Relaxed crystal structures

PdIrO4 (P2/m), no spin, relaxed in r2SCAN:
{"group": "P2/m", "cell": {"a": 4.425, "b": 3.126, "c": 4.597, "beta": 90.76}, "sites": [["Pd", "1a", 0, 0, 0], ["Ir", "1h", 0.5, 0.5, 0.5], ["O", "2m", 0.2757, 0, 0.6531], ["O", "2n", 0.2423, 0.5, 0.1595]]}

PdCrW2O8 (Cmmm), relaxed in r2SCAN:
{"group": "Cmmm", "cell": {"a": 6.542, "b": 6.768, "c": 6.024}, "sites": [["Cr", "2a", 0, 0, 0], ["Pd", "2d", 0, 0, 0.5], ["W", "4l", 0, 0.5, 0.242], ["O", "8o", 0.2132, 0, 0.2259], ["O", "4i", 0, 0.2954, 0], ["O", "4j", 0, 0.3206, 0.5]]}

FeCoGe4 (Cmmm), relaxed in r2SCAN:
{"group": "Cmmm", "cell": {"a": 8.13, "b": 8.111, "c": 3.019}, "sites": [["Fe", "2a", 0, 0, 0], ["Co", "2c", 0.5, 0, 0.5], ["Ge", "4g", 0.2818, 0, 0], ["Ge", "4j", 0, 0.2167, 0.5]]}
